Relaxed structures: Pm-3m TiIr3(110) on Cmcm NiB(111)

3 cells of TiIr3(110) on 4 of NiB(111), with [001] along [1-10]; the film is strained by +2.6% and −1.9% in the plane and −0.4% along its normal. The learned potential PET-MAD placed the film on the substrate, for up to three pairs of terminations. DFT then relaxed up to 6 Å on each side of the interface, with the rest of the substrate held and the rest of the film rigid, and the same atoms of each slab alone.

The interface (48 B, 45 Ir, 48 Ni and 15 Ti atoms), relaxed in r2SCAN+rVV10:
156
Lattice="3.9307 0 0 0.3718 16.0274 0 0 0 38.4" pbc="T T F"
B 0.738 1.621 7.071
B 1.814 5.628 7.071
B 2.889 9.634 7.071
B 3.965 13.641 7.071
Ni 0.81 3.685 7.25
Ni 1.885 7.692 7.25
Ni 2.961 11.699 7.25
Ni 4.037 15.705 7.25
B 1.713 0.248 7.518
B 2.788 4.255 7.518
B 3.864 8.262 7.518
B 1.009 12.269 7.518
Ni 2.764 2.09 7.557
Ni 3.84 6.097 7.557
Ni 0.985 10.104 7.557
Ni 2.061 14.111 7.557
B 1.872 3.424 8.953
B 2.948 7.431 8.953
B 4.023 11.438 8.953
B 1.168 15.444 8.953
Ni 0.803 1.531 9.191
Ni 1.878 5.538 9.191
Ni 2.954 9.545 9.191
Ni 4.03 13.552 9.191
Ni 3.829 3.932 9.59
Ni 0.974 7.939 9.59
Ni 2.05 11.946 9.59
Ni 3.125 15.953 9.59
B 2.792 2.07 9.7
B 3.868 6.077 9.7
B 1.013 10.083 9.7
B 2.088 14.09 9.7
B 1.859 1.225 10.989
B 2.934 5.232 10.989
B 4.01 9.238 10.989
B 1.155 13.245 10.989
Ni 1.869 3.361 11.124
Ni 2.945 7.368 11.124
Ni 4.02 11.375 11.124
Ni 1.165 15.382 11.124
Ni 3.852 1.735 11.548
Ni 0.997 5.742 11.548
Ni 2.072 9.749 11.548
Ni 3.148 13.755 11.548
B 3.856 3.882 11.705
B 1.001 7.888 11.705
B 2.076 11.895 11.705
B 3.152 15.902 11.705
B 2.93 3.038 12.975
B 4.006 7.044 12.975
B 1.151 11.051 12.975
B 2.226 15.058 12.975
Ni 1.859 1.177 13.132
Ni 2.934 5.184 13.132
Ni 4.01 9.191 13.132
Ni 1.155 13.198 13.132
Ni 0.991 3.546 13.548
Ni 3.152 11.558 13.547
Ni 2.065 7.57 13.573
Ni 4.223 15.57 13.572
B 3.84 1.686 13.699
B 0.99 5.714 13.667
B 2.071 9.687 13.735
B 3.17 13.733 13.691
B 3.957 4.87 14.915
B 2.265 12.884 14.944
B 2.895 0.827 14.983
B 1.135 8.855 15.061
Ni 1.202 10.993 15.102
Ni 2.915 2.969 15.153
Ni 3.984 6.996 15.184
Ni 2.262 15.034 15.174
Ni 2.017 5.335 15.357
Ni 0.934 1.387 15.482
Ni 0.341 13.418 15.483
Ni 3.154 9.383 15.648
B 0.992 3.507 15.699
B 2.051 7.502 15.746
B 3.191 11.52 15.702
B 4.249 15.556 15.817
Ni 3.996 4.888 16.903
Ni 2.883 0.922 16.993
B 3.923 2.724 16.979
Ni 2.334 12.957 16.966
Ni 1.196 8.798 17.239
B 2.327 10.748 17.155
Ni 2.161 6.491 17.396
Ni 0.432 11.405 17.376
Ni 1.872 3.394 17.54
B 0.529 13.398 17.607
Ni 1.318 15.287 17.561
B 3.266 14.731 17.692
B 3.175 9.308 17.78
B 0.269 6.606 18.014
B 1.248 5.089 18.656
B 1.719 1.592 18.775
Ir 3.673 2.464 19.021
Ir 3.247 7.889 19.288
Ir 3.359 13.183 19.338
Ir 3.2 5.141 19.363
Ir 3.188 10.563 19.4
Ir 3.348 15.934 19.353
Ir 1.245 6.518 20.666
Ir 1.299 11.829 20.694
Ti 1.397 14.483 20.738
Ir 1.104 1.088 20.794
Ti 1.216 3.799 20.806
Ti 1.227 9.184 20.768
Ir 3.122 2.48 22.039
Ir 3.175 5.144 22.028
Ir 3.223 7.835 22.02
Ir 3.326 13.177 22.043
Ir 3.406 15.828 22.041
Ir 3.25 10.494 22.054
Ti 1.11 1.153 23.445
Ir 1.175 3.837 23.402
Ti 1.227 6.503 23.384
Ir 1.277 9.165 23.398
Ti 1.331 11.844 23.385
Ir 1.405 14.504 23.409
Ir 3.095 2.495 24.745
Ir 3.157 5.164 24.748
Ir 3.219 7.837 24.745
Ir 3.281 10.506 24.748
Ir 3.343 13.18 24.745
Ir 3.405 15.849 24.748
Ir 1.099 1.158 26.1
Ti 1.161 3.829 26.1
Ir 1.223 6.501 26.1
Ti 1.285 9.171 26.1
Ir 1.347 11.843 26.1
Ti 1.409 14.514 26.1
Ir 3.094 2.495 27.453
Ir 3.159 5.164 27.452
Ir 3.218 7.837 27.453
Ir 3.283 10.507 27.452
Ir 3.342 13.18 27.453
Ir 3.407 15.849 27.452
Ti 1.096 1.159 28.777
Ir 1.161 3.829 28.8
Ti 1.22 6.501 28.777
Ir 1.285 9.172 28.8
Ti 1.344 11.844 28.777
Ir 1.409 14.514 28.8
Ir 3.097 2.49 30.202
Ir 3.157 5.166 30.202
Ir 3.221 7.833 30.202
Ir 3.281 10.508 30.202
Ir 3.345 13.175 30.202
Ir 3.405 15.851 30.202
Ti 1.163 3.832 31.321
Ti 1.287 9.174 31.321
Ti 1.411 14.517 31.321
Ir 1.101 1.156 31.355
Ir 1.225 6.498 31.355
Ir 1.349 11.841 31.355

The strained slab of Pm-3m TiIr3(110) alone (45 Ir and 15 Ti atoms), relaxed in r2SCAN+rVV10:
60
Lattice="3.9307 0 0 0.3718 16.0274 0 0 0 25.6" pbc="T T F"
Ir 3.094 2.514 6.86
Ir 3.187 5.105 6.861
Ir 3.218 7.856 6.86
Ir 3.311 10.448 6.861
Ir 3.342 13.199 6.86
Ir 3.435 15.79 6.861
Ir 1.113 1.138 8.098
Ti 1.176 3.809 8.115
Ir 1.237 6.48 8.098
Ti 1.299 9.152 8.115
Ir 1.361 11.823 8.098
Ti 1.423 14.494 8.115
Ir 3.112 2.472 9.441
Ir 3.169 5.146 9.442
Ir 3.236 7.815 9.441
Ir 3.293 10.488 9.442
Ir 3.36 13.157 9.441
Ir 3.417 15.831 9.442
Ti 1.114 1.138 10.818
Ir 1.175 3.809 10.804
Ti 1.238 6.48 10.818
Ir 1.299 9.152 10.804
Ti 1.361 11.823 10.818
Ir 1.423 14.494 10.804
Ir 3.11 2.474 12.14
Ir 3.172 5.143 12.143
Ir 3.233 7.817 12.14
Ir 3.296 10.486 12.143
Ir 3.357 13.159 12.14
Ir 3.42 15.828 12.143
Ir 1.114 1.138 13.495
Ti 1.176 3.808 13.495
Ir 1.238 6.48 13.495
Ti 1.299 9.151 13.495
Ir 1.362 11.823 13.495
Ti 1.423 14.493 13.495
Ir 3.109 2.474 14.848
Ir 3.174 5.143 14.846
Ir 3.233 7.817 14.848
Ir 3.297 10.486 14.846
Ir 3.357 13.159 14.848
Ir 3.421 15.828 14.846
Ti 1.11 1.138 16.171
Ir 1.176 3.809 16.195
Ti 1.234 6.481 16.171
Ir 1.3 9.151 16.195
Ti 1.358 11.823 16.171
Ir 1.424 14.493 16.195
Ir 3.112 2.47 17.597
Ir 3.171 5.145 17.597
Ir 3.236 7.812 17.597
Ir 3.295 10.488 17.597
Ir 3.36 13.154 17.597
Ir 3.419 15.83 17.597
Ti 1.178 3.811 18.716
Ti 1.302 9.154 18.716
Ti 1.426 14.496 18.716
Ir 1.116 1.135 18.75
Ir 1.24 6.478 18.75
Ir 1.364 11.82 18.75

The interface (48 B, 45 Ir, 48 Ni and 15 Ti atoms), relaxed in r2SCAN+rVV10:
156
Lattice="3.9307 0 0 0.3718 16.0274 0 0 0 38.4" pbc="T T F"
B 0.738 1.621 7.017
B 1.814 5.628 7.017
B 2.889 9.634 7.017
B 3.965 13.641 7.017
Ni 0.81 3.685 7.196
Ni 1.885 7.692 7.196
Ni 2.961 11.699 7.196
Ni 4.037 15.705 7.196
B 1.713 0.248 7.464
Ni 2.764 2.09 7.503
B 2.788 4.255 7.464
Ni 3.84 6.097 7.503
B 3.864 8.262 7.464
Ni 0.985 10.104 7.503
B 1.009 12.269 7.464
Ni 2.061 14.111 7.503
B 1.872 3.424 8.899
B 2.948 7.431 8.899
B 4.023 11.438 8.899
B 1.168 15.444 8.899
Ni 0.803 1.531 9.137
Ni 1.878 5.538 9.137
Ni 2.954 9.545 9.137
Ni 4.03 13.552 9.137
Ni 3.829 3.932 9.536
Ni 0.974 7.939 9.536
Ni 2.05 11.946 9.536
Ni 3.125 15.953 9.536
B 2.792 2.07 9.646
B 3.868 6.077 9.646
B 1.013 10.083 9.646
B 2.088 14.09 9.646
B 1.859 1.225 10.935
B 2.934 5.232 10.935
B 4.01 9.238 10.935
B 1.155 13.245 10.935
Ni 1.869 3.361 11.07
Ni 2.945 7.368 11.07
Ni 4.02 11.375 11.07
Ni 1.165 15.382 11.07
Ni 3.852 1.735 11.495
Ni 0.997 5.742 11.495
Ni 2.072 9.749 11.495
Ni 3.148 13.755 11.495
B 3.856 3.882 11.651
B 1.001 7.888 11.651
B 2.076 11.895 11.651
B 3.152 15.902 11.651
B 2.93 3.038 12.921
B 4.006 7.044 12.921
B 1.151 11.051 12.921
B 2.226 15.058 12.921
Ni 1.859 1.177 13.078
Ni 2.934 5.184 13.078
Ni 4.01 9.191 13.078
Ni 1.155 13.198 13.078
Ni 0.982 3.575 13.46
Ni 2.068 7.556 13.516
Ni 3.156 11.581 13.499
Ni 4.223 15.559 13.499
B 3.859 1.675 13.63
B 0.998 5.699 13.664
B 2.089 9.708 13.661
B 3.155 13.731 13.653
B 2.915 0.844 14.9
Ni 2.909 2.987 14.947
B 3.948 4.858 14.945
B 2.217 12.899 14.928
B 1.196 8.851 14.962
Ni 4.03 6.983 15.053
Ni 1.216 11.034 15.055
Ni 2.219 15.009 15.161
Ni 0.946 1.385 15.468
Ni 2.022 5.322 15.519
Ni 3.213 9.405 15.498
Ni 4.198 13.432 15.471
B 0.899 3.462 15.563
B 2.064 7.474 15.745
B 3.216 11.589 15.67
B 4.23 15.519 15.72
Ni 2.817 0.759 16.92
Ni 3.962 4.767 17.03
B 2.313 10.806 16.998
Ni 2.251 12.923 17.014
Ni 1.897 3.042 17.137
Ni 1.306 8.913 17.103
B 3.246 14.734 17.05
B 1.299 6.59 17.178
Ni 3.318 7.38 17.351
Ni 0.403 11.297 17.384
B 0.801 1.414 17.585
B 3.33 9.507 17.607
B 2.02 5.079 17.709
Ni 1.173 15.405 17.725
B 0.609 2.877 18.646
B 1.005 13.303 18.578
Ir 3.05 14.284 19.106
Ir 2.726 3.781 19.32
Ti 2.713 1.025 19.392
Ir 2.836 8.899 19.433
Ti 2.793 11.623 19.393
Ti 2.71 6.32 19.541
Ir 0.904 10.312 20.643
Ir 0.959 12.992 20.64
Ir 1.053 15.669 20.566
Ir 0.741 2.317 20.665
Ir 0.798 7.676 20.711
Ir 0.742 4.998 20.761
Ir 2.668 0.991 21.989
Ir 2.902 11.705 22.003
Ti 2.715 3.671 22.103
Ir 2.759 6.348 22.097
Ti 2.966 14.357 22.074
Ti 2.813 9.029 22.172
Ir 1.036 15.685 23.343
Ir 0.73 2.333 23.392
Ir 0.771 5.001 23.409
Ir 0.834 7.69 23.405
Ir 0.901 10.355 23.372
Ir 0.967 13.028 23.392
Ti 2.649 1.001 24.748
Ir 2.711 3.673 24.747
Ti 2.773 6.343 24.748
Ir 2.835 9.015 24.747
Ti 2.897 11.686 24.748
Ir 2.959 14.358 24.747
Ir 0.715 2.338 26.099
Ir 0.777 5.007 26.102
Ir 0.838 7.681 26.099
Ir 0.901 10.35 26.102
Ir 0.962 13.023 26.099
Ir 1.025 15.692 26.102
Ir 2.651 1.003 27.439
Ir 2.775 6.345 27.439
Ir 2.898 11.688 27.439
Ti 2.713 3.676 27.459
Ti 2.836 9.018 27.459
Ti 2.96 14.361 27.459
Ir 0.709 2.332 28.797
Ir 0.781 5.014 28.795
Ir 0.833 7.675 28.797
Ir 0.905 10.356 28.795
Ir 0.957 13.017 28.797
Ir 1.029 15.699 28.795
Ti 2.655 1.01 30.148
Ti 2.779 6.352 30.148
Ti 2.903 11.694 30.148
Ir 2.713 3.678 30.166
Ir 2.837 9.02 30.166
Ir 2.961 14.362 30.166
Ir 0.727 2.309 31.392
Ir 0.77 5.046 31.39
Ir 0.851 7.652 31.392
Ir 0.894 10.389 31.39
Ir 0.975 12.994 31.392
Ir 1.018 15.731 31.39

The strained slab of Pm-3m TiIr3(110) alone (45 Ir and 15 Ti atoms), relaxed in r2SCAN+rVV10:
60
Lattice="3.9307 0 0 0.3718 16.0274 0 0 0 25.6" pbc="T T F"
Ti 2.664 1.018 6.882
Ir 2.725 3.688 6.877
Ti 2.788 6.36 6.883
Ir 2.849 9.031 6.877
Ti 2.912 11.702 6.883
Ir 2.973 14.373 6.877
Ir 0.724 2.36 7.999
Ir 0.796 5.016 8
Ir 0.848 7.702 7.999
Ir 0.92 10.358 8
Ir 0.972 13.044 7.999
Ir 1.044 15.701 8
Ir 2.663 1.016 9.386
Ti 2.726 3.689 9.447
Ir 2.787 6.359 9.386
Ti 2.85 9.031 9.447
Ir 2.911 11.701 9.386
Ti 2.974 14.374 9.447
Ir 0.731 2.351 10.753
Ir 0.79 5.025 10.753
Ir 0.855 7.694 10.753
Ir 0.914 10.367 10.753
Ir 0.978 13.036 10.753
Ir 1.038 15.71 10.753
Ti 2.664 1.016 12.105
Ir 2.726 3.688 12.105
Ti 2.788 6.359 12.105
Ir 2.85 9.031 12.105
Ti 2.911 11.701 12.105
Ir 2.974 14.373 12.105
Ir 0.729 2.354 13.457
Ir 0.791 5.023 13.46
Ir 0.853 7.696 13.457
Ir 0.915 10.365 13.46
Ir 0.977 13.039 13.457
Ir 1.039 15.708 13.46
Ir 2.665 1.018 14.796
Ti 2.727 3.691 14.816
Ir 2.789 6.361 14.796
Ti 2.851 9.034 14.816
Ir 2.913 11.703 14.796
Ti 2.975 14.376 14.816
Ir 0.724 2.348 16.155
Ir 0.795 5.029 16.152
Ir 0.848 7.691 16.155
Ir 0.919 10.372 16.152
Ir 0.972 13.033 16.155
Ir 1.043 15.714 16.152
Ti 2.67 1.025 17.506
Ir 2.728 3.693 17.524
Ti 2.794 6.368 17.506
Ir 2.851 9.036 17.524
Ti 2.918 11.71 17.506
Ir 2.975 14.378 17.524
Ir 0.742 2.325 18.75
Ir 0.784 5.062 18.747
Ir 0.866 7.668 18.75
Ir 0.908 10.405 18.747
Ir 0.99 13.01 18.75
Ir 1.032 15.747 18.747
